Y2Sc2Si2N (I4/mmm)

Y2Sc2Si2N was modelled from Y2Sc2Ge2N (I4/mmm; itself a constructed crystal) by replacing Ge by Si.

Method
Structure relaxed by r2SCAN in a DFT program. Relaxed separately: the hybrid HSE06 and PBEsol.

Computing times, on virtual CPUs of a shared AMD EPYC server
Method | k-points | One run
r2SCAN | 8×8×8 | 40 s on 1 CPU
PBEsol | 8×8×8 | 21 s on 1 CPU
r2SCAN+SOC | 8×8×8 | 85 s on 1 CPU
HSE06 | 7×7×7 | 45 s on 4 CPUs
HISS | 7×7×7 | 50 s on 4 CPUs
One run is the wall time to compute the 7-atom cell from scratch, at fixed geometry with those k-points, plus any analysis of its bands, orbitals and charges, which differs between methods.

The resistivity is only the part that phonons cause in a perfect, ordered crystal, by the Boltzmann equation with harmonic phonons and no thermal expansion. In tests, half of 74 compounds measured 1.1 to 2 times r2SCAN's value, or 1.2 to 2.1 times PBEsol's, in part from their defects. A quarter measured more, carbides often several times as much, and a few about a third less than was computed. With a mean free path under about 3 nm a real metal's resistivity begins to saturate. That is left out, and may be why PBEsol puts titanium's and vanadium's about 25% high. Vanadium's is 60% high in r2SCAN, which makes its coupling too strong. The mean over directions is the inverse of the mean conductivity, and is near a polycrystal's value. HSE06 tends to make a metal's bands too wide and its moments too large, so a GGA is often nearer to measurement.

Structure
The crystal is tetragonal (I4/mmm). Its primitive cell in POSCAR format:
Y2Sc2Si2N
1.0
0 -4.2827 0
-4.2827 0 0
2.1413 -2.1413 -7.5376
N Sc Si Y
1 2 2 2
Direct
0 0 0
0.5 0 0
0 0.5 0
0.3672 0.6328 0.2656
0.6328 0.3672 0.7344
0.1677 0.8323 0.6647
0.8323 0.1677 0.3353

Stability
At 0 K, r2SCAN finds no imaginary vibration in a supercell of 189 atoms.

Properties
Property | r2SCAN | HSE06 | PBEsol
Formation energy (eV/atom) | −1.251 | −1.231 | −1.194
Volume per atom (Å³) | 19.75 | 19.63 | 19.17
Resistivity from phonons at 300 K (mean over directions), in μΩ cm | 108 | n/a | 77
Bulk modulus (GPa) | n/a | n/a | 103

It has no band gap in r2SCAN, and the states at the Fermi level are mainly Y d and Sc d. It has none in HSE06 or HISS either.